Relaxed structures from a DFT study of AlMe2Cl adsorbed on Ge(100)-(2×1), with one H on each dimer atom

They can include metastable forms and reference structures, such as a clean host or a free molecule. Learned potentials proposed many of the starting structures, and made any amorphous part.

A slab (AlC2ClGe56H30), relaxed in r2SCAN+rVV10 with the first 32 atoms held:
90
Lattice="11.3135 0 0 0 11.3135 0 0 0 32" pbc="T T F"
H 3.677 0.849 5.007
H 9.331 0.846 5
H 4.808 1.98 5.007
H 10.467 1.982 5
H 0.846 3.674 5
H 6.505 3.677 5.007
H 1.982 4.811 5
H 7.637 4.808 5.007
H 3.674 6.503 5
H 9.334 6.505 5.007
H 4.811 7.639 5
H 10.465 7.637 5.007
H 0.849 9.334 5.007
H 6.503 9.331 5
H 1.98 10.465 5.007
H 7.639 10.467 5
Ge 2.828 0 5.937
Ge 8.485 0 5.937
Ge 0 2.828 5.937
Ge 5.657 2.828 5.937
Ge 2.828 5.657 5.937
Ge 8.485 5.657 5.937
Ge 0 8.485 5.937
Ge 5.657 8.485 5.937
Ge 1.414 1.414 7.352
Ge 7.071 1.414 7.352
Ge 4.243 4.243 7.352
Ge 9.899 4.243 7.352
Ge 1.414 7.071 7.352
Ge 7.071 7.071 7.352
Ge 4.243 9.899 7.352
Ge 9.899 9.899 7.352
Ge 11.293 0.02 8.758
Ge 8.507 2.806 8.759
Ge 2.807 2.853 8.757
Ge 0.023 5.635 8.757
Ge 5.634 5.679 8.76
Ge 2.85 8.462 8.76
Ge 8.462 8.506 8.757
Ge 5.678 11.291 8.756
Ge 4.241 1.413 10.08
Ge 7.068 4.241 10.086
Ge 9.903 7.074 10.082
Ge 1.413 9.896 10.086
Ge 7.066 9.895 10.249
Ge 9.902 1.414 10.252
Ge 1.421 4.251 10.253
Ge 4.238 7.065 10.259
Ge 2.829 -0.001 11.443
Ge 5.651 2.827 11.447
Ge 8.489 5.657 11.441
Ge 0.007 8.477 11.451
Ge 0.012 2.833 11.703
Ge 2.821 5.665 11.733
Ge 5.643 8.489 11.714
Ge 8.484 11.305 11.701
Ge 1.5 1.338 12.994
Ge 6.984 1.475 12.988
Ge 4.294 4.138 13.016
Ge 9.839 4.332 12.99
Ge 7.168 7.014 12.997
Ge 1.332 7.162 13.034
Ge 9.979 9.818 12.989
Ge 4.148 9.981 13.01
Ge 7.998 3.317 14.231
Ge 6.236 5.076 14.162
Ge 0.514 10.802 14.245
Ge 5.131 0.518 14.266
Ge 3.36 2.271 14.285
Ge 10.781 6.187 14.278
Ge 9.029 7.959 14.267
Ge 2.274 9.044 14.276
H 5.368 8.382 15.579
H 5.522 0.139 15.703
H 2.981 2.63 15.726
H 8.326 2.988 15.696
H 5.967 5.377 15.696
H 11.121 5.8 15.723
H 8.643 8.346 15.703
H 2.624 8.725 15.731
H 0.127 11.188 15.682
Cl 2.922 5.737 16.032
C 5.409 8.09 16.634
Al 4.816 6.255 16.92
H 6.438 8.232 16.975
H 4.784 8.803 17.181
H 5.119 4.073 18.23
C 5.327 5.128 18.423
H 6.387 5.223 18.671
H 4.76 5.407 19.317

A slab (AlC2ClGe56H30), relaxed in r2SCAN+rVV10 with the first 32 atoms held:
90
Lattice="11.3135 0 0 0 11.3135 0 0 0 32" pbc="T T F"
H 3.677 0.849 5.007
H 9.331 0.846 5
H 4.808 1.98 5.007
H 10.467 1.982 5
H 0.846 3.674 5
H 6.505 3.677 5.007
H 1.982 4.811 5
H 7.637 4.808 5.007
H 3.674 6.503 5
H 9.334 6.505 5.007
H 4.811 7.639 5
H 10.465 7.637 5.007
H 0.849 9.334 5.007
H 6.503 9.331 5
H 1.98 10.465 5.007
H 7.639 10.467 5
Ge 2.828 0 5.937
Ge 8.485 0 5.937
Ge 0 2.828 5.937
Ge 5.657 2.828 5.937
Ge 2.828 5.657 5.937
Ge 8.485 5.657 5.937
Ge 0 8.485 5.937
Ge 5.657 8.485 5.937
Ge 1.414 1.414 7.352
Ge 7.071 1.414 7.352
Ge 4.243 4.243 7.352
Ge 9.899 4.243 7.352
Ge 1.414 7.071 7.352
Ge 7.071 7.071 7.352
Ge 4.243 9.899 7.352
Ge 9.899 9.899 7.352
Ge 11.291 0.022 8.759
Ge 8.506 2.808 8.758
Ge 2.807 2.852 8.756
Ge 0.025 5.635 8.757
Ge 5.634 5.679 8.76
Ge 2.851 8.462 8.759
Ge 8.463 8.506 8.756
Ge 5.678 11.29 8.757
Ge 4.247 1.419 10.081
Ge 7.069 4.242 10.085
Ge 9.9 7.07 10.081
Ge 1.413 9.897 10.085
Ge 7.067 9.894 10.249
Ge 9.9 1.417 10.252
Ge 1.424 4.25 10.253
Ge 4.238 7.068 10.259
Ge 2.829 0.005 11.44
Ge 5.65 2.835 11.45
Ge 8.486 5.657 11.442
Ge 0.001 8.479 11.448
Ge 0.005 2.84 11.702
Ge 2.839 5.651 11.732
Ge 5.662 8.472 11.715
Ge 8.477 11.312 11.7
Ge 1.505 1.355 12.989
Ge 6.99 1.494 12.988
Ge 4.335 4.161 13.032
Ge 9.825 4.329 12.993
Ge 7.155 6.976 13.01
Ge 1.312 7.124 13.017
Ge 9.962 9.813 12.988
Ge 4.187 9.998 12.996
Ge 7.977 3.342 14.243
Ge 2.25 9.067 14.163
Ge 0.49 10.828 14.23
Ge 5.131 0.546 14.265
Ge 3.359 2.299 14.276
Ge 6.219 5.101 14.274
Ge 10.759 6.188 14.284
Ge 9.005 7.959 14.266
H 5.567 8.198 15.463
H 5.517 0.165 15.703
H 2.972 2.64 15.721
H 8.362 2.954 15.681
H 5.9 5.445 15.73
H 11.118 5.808 15.725
H 8.627 8.35 15.703
H 2.551 8.801 15.698
H 0.161 11.157 15.695
Cl 2.921 5.771 16.038
C 5.317 8.248 16.528
Al 3.491 7.666 16.892
H 5.477 9.279 16.855
H 6.048 7.625 17.052
H 1.374 8.011 18.296
C 2.439 8.205 18.439
H 2.561 9.267 18.668
H 2.751 7.645 19.326

A slab (AlC2ClGe56H30), relaxed in r2SCAN+rVV10 with the first 32 atoms held:
90
Lattice="11.3135 0 0 0 11.3135 0 0 0 32" pbc="T T F"
H 3.677 0.849 5.007
H 9.331 0.846 5
H 4.808 1.98 5.007
H 10.467 1.982 5
H 0.846 3.674 5
H 6.505 3.677 5.007
H 1.982 4.811 5
H 7.637 4.808 5.007
H 3.674 6.503 5
H 9.334 6.505 5.007
H 4.811 7.639 5
H 10.465 7.637 5.007
H 0.849 9.334 5.007
H 6.503 9.331 5
H 1.98 10.465 5.007
H 7.639 10.467 5
Ge 2.828 0 5.937
Ge 8.485 0 5.937
Ge 0 2.828 5.937
Ge 5.657 2.828 5.937
Ge 2.828 5.657 5.937
Ge 8.485 5.657 5.937
Ge 0 8.485 5.937
Ge 5.657 8.485 5.937
Ge 1.414 1.414 7.352
Ge 7.071 1.414 7.352
Ge 4.243 4.243 7.352
Ge 9.899 4.243 7.352
Ge 1.414 7.071 7.352
Ge 7.071 7.071 7.352
Ge 4.243 9.899 7.352
Ge 9.899 9.899 7.352
Ge 11.293 0.021 8.758
Ge 8.507 2.806 8.759
Ge 2.807 2.852 8.756
Ge 0.022 5.636 8.756
Ge 5.635 5.68 8.76
Ge 2.851 8.463 8.76
Ge 8.46 8.507 8.758
Ge 5.678 11.291 8.757
Ge 4.239 1.411 10.081
Ge 7.072 4.245 10.086
Ge 9.9 7.072 10.081
Ge 1.417 9.9 10.085
Ge 1.418 4.248 10.249
Ge 9.899 1.412 10.252
Ge 4.248 7.075 10.259
Ge 7.062 9.893 10.253
Ge 5.656 2.824 11.441
Ge 8.486 5.663 11.448
Ge 0 8.485 11.443
Ge 2.836 11.307 11.45
Ge 0.009 2.83 11.701
Ge 2.824 5.67 11.715
Ge 5.647 8.492 11.733
Ge 8.481 11.302 11.702
Ge 1.496 1.335 12.989
Ge 6.981 1.475 12.99
Ge 4.299 4.145 12.998
Ge 9.838 4.33 12.988
Ge 7.175 7.019 13.017
Ge 1.332 7.166 13.01
Ge 9.975 9.813 12.994
Ge 4.151 9.982 13.033
Ge 7.997 3.315 14.231
Ge 6.237 5.077 14.163
Ge 0.51 10.8 14.244
Ge 5.127 0.531 14.277
Ge 3.355 2.283 14.267
Ge 10.795 6.183 14.266
Ge 9.041 7.954 14.285
Ge 2.268 9.041 14.275
H 2.926 5.954 15.512
H 5.514 0.19 15.722
H 2.968 2.666 15.704
H 8.325 2.986 15.696
H 5.938 5.346 15.698
H 11.174 5.792 15.704
H 8.682 8.334 15.726
H 2.587 8.695 15.731
H 0.125 11.187 15.682
Cl 5.573 8.384 16.044
C 3.195 5.902 16.573
H 3.042 4.87 16.9
Al 5.025 6.487 16.908
H 2.472 6.523 17.111
H 7.168 6.161 18.275
C 6.107 5.96 18.438
H 5.998 4.899 18.676
H 5.807 6.524 19.327

A slab (AlC2ClGe56H30), relaxed in r2SCAN+rVV10 with the first 32 atoms held:
90
Lattice="11.3135 0 0 0 11.3135 0 0 0 32" pbc="T T F"
H 3.677 0.849 5.007
H 9.331 0.846 5
H 4.808 1.98 5.007
H 10.467 1.982 5
H 0.846 3.674 5
H 6.505 3.677 5.007
H 1.982 4.811 5
H 7.637 4.808 5.007
H 3.674 6.503 5
H 9.334 6.505 5.007
H 4.811 7.639 5
H 10.465 7.637 5.007
H 0.849 9.334 5.007
H 6.503 9.331 5
H 1.98 10.465 5.007
H 7.639 10.467 5
Ge 2.828 0 5.937
Ge 8.485 0 5.937
Ge 0 2.828 5.937
Ge 5.657 2.828 5.937
Ge 2.828 5.657 5.937
Ge 8.485 5.657 5.937
Ge 0 8.485 5.937
Ge 5.657 8.485 5.937
Ge 1.414 1.414 7.352
Ge 7.071 1.414 7.352
Ge 4.243 4.243 7.352
Ge 9.899 4.243 7.352
Ge 1.414 7.071 7.352
Ge 7.071 7.071 7.352
Ge 4.243 9.899 7.352
Ge 9.899 9.899 7.352
Ge 11.291 0.021 8.757
Ge 8.504 2.807 8.755
Ge 2.807 2.853 8.759
Ge 0.024 5.636 8.759
Ge 5.632 5.679 8.759
Ge 2.851 8.46 8.755
Ge 8.464 8.506 8.759
Ge 5.68 11.292 8.759
Ge 4.246 1.418 10.084
Ge 7.07 4.243 10.083
Ge 9.904 7.073 10.086
Ge 1.409 9.89 10.079
Ge 9.896 1.416 10.248
Ge 1.421 4.25 10.256
Ge 4.236 7.067 10.256
Ge 7.07 9.898 10.254
Ge 8.488 5.656 11.44
Ge 2.832 11.302 11.43
Ge 5.654 2.836 11.454
Ge 0.006 8.479 11.456
Ge 8.488 -0.001 11.71
Ge 11.305 2.842 11.699
Ge 2.821 5.669 11.735
Ge 5.654 8.478 11.709
Ge 1.468 1.315 12.964
Ge 7.001 1.501 12.998
Ge 4.346 4.198 13.023
Ge 9.821 4.333 13.003
Ge 7.155 6.986 12.993
Ge 1.325 7.156 13.038
Ge 9.98 9.818 12.999
Ge 4.151 9.967 12.996
Ge 5.149 0.502 14.245
Ge 3.382 2.258 14.151
Ge 7.97 3.356 14.264
Ge 6.221 5.132 14.285
Ge 10.766 6.193 14.282
Ge 9.006 7.959 14.256
Ge 2.293 9.027 14.281
Ge 0.526 10.786 14.261
H 2.922 2.52 15.642
H 5.475 0.172 15.711
H 8.353 2.97 15.703
H 5.88 5.525 15.725
H 11.095 5.813 15.73
H 8.614 8.344 15.692
H 2.678 8.693 15.728
H 0.15 11.2 15.694
Cl 2.836 5.628 16.033
H 0.39 3.222 16.912
H 5.413 3.314 17.074
Al 2.887 3.749 17.087
C 1.14 3.146 17.703
C 4.625 3.282 17.833
H 1.156 2.11 18.05
H 4.628 2.279 18.268
H 0.787 3.764 18.535
H 4.921 3.982 18.62

A slab (AlC2ClGe56H30), relaxed in r2SCAN+rVV10 with the first 32 atoms held:
90
Lattice="11.3135 0 0 0 11.3135 0 0 0 32" pbc="T T F"
H 3.677 0.849 5.007
H 9.331 0.846 5
H 4.808 1.98 5.007
H 10.467 1.982 5
H 0.846 3.674 5
H 6.505 3.677 5.007
H 1.982 4.811 5
H 7.637 4.808 5.007
H 3.674 6.503 5
H 9.334 6.505 5.007
H 4.811 7.639 5
H 10.465 7.637 5.007
H 0.849 9.334 5.007
H 6.503 9.331 5
H 1.98 10.465 5.007
H 7.639 10.467 5
Ge 2.828 0 5.937
Ge 8.485 0 5.937
Ge 0 2.828 5.937
Ge 5.657 2.828 5.937
Ge 2.828 5.657 5.937
Ge 8.485 5.657 5.937
Ge 0 8.485 5.937
Ge 5.657 8.485 5.937
Ge 1.414 1.414 7.352
Ge 7.071 1.414 7.352
Ge 4.243 4.243 7.352
Ge 9.899 4.243 7.352
Ge 1.414 7.071 7.352
Ge 7.071 7.071 7.352
Ge 4.243 9.899 7.352
Ge 9.899 9.899 7.352
Ge -0.001 0.014 8.757
Ge 8.482 2.816 8.758
Ge 2.8 2.857 8.761
Ge 0.027 5.63 8.756
Ge 5.643 5.657 8.758
Ge 2.842 8.485 8.759
Ge 8.464 8.506 8.756
Ge 5.682 11.288 8.758
Ge 4.244 1.416 10.078
Ge 7.036 4.212 10.139
Ge 9.903 7.067 10.074
Ge 1.445 9.933 10.136
Ge 9.903 1.419 10.196
Ge 4.238 7.065 10.201
Ge 1.412 4.247 10.266
Ge 7.074 9.896 10.253
Ge 8.486 5.65 11.438
Ge 0.007 8.484 11.438
Ge 2.876 0.056 11.523
Ge 5.598 2.784 11.53
Ge 8.524 0.013 11.663
Ge 11.283 2.808 11.68
Ge 2.852 5.683 11.688
Ge 5.645 8.445 11.665
Ge 1.467 1.385 13.024
Ge 7.049 1.469 12.997
Ge 4.275 4.189 13.045
Ge 9.817 4.319 12.992
Ge 7.15 6.982 12.979
Ge 1.338 7.153 12.993
Ge 9.982 9.816 12.979
Ge 4.193 9.927 12.996
Ge 10.78 6.19 14.247
Ge 9.012 7.954 14.237
Ge 0.52 10.792 14.244
Ge 7.952 3.368 14.267
Ge 6.182 5.138 14.263
Ge 2.292 9.022 14.262
Ge 5.817 11.159 14.333
Ge 2.652 2.992 14.446
H 1.558 4.085 14.557
H 6.846 10.123 14.824
H 8.33 2.99 15.711
H 5.853 5.553 15.703
H 11.145 5.824 15.696
H 8.638 8.331 15.681
H 2.662 8.655 15.712
H 0.114 11.138 15.688
H 5.216 1.704 15.932
H 3.97 0.349 15.977
C 5.028 0.626 15.986
Al 3.226 2.345 16.757
H 5.495 0.228 16.885
H 1.837 0.254 17.326
Cl 4.488 3.73 17.752
C 2.175 1.145 17.861
H 1.282 1.655 18.233
H 2.752 0.823 18.732
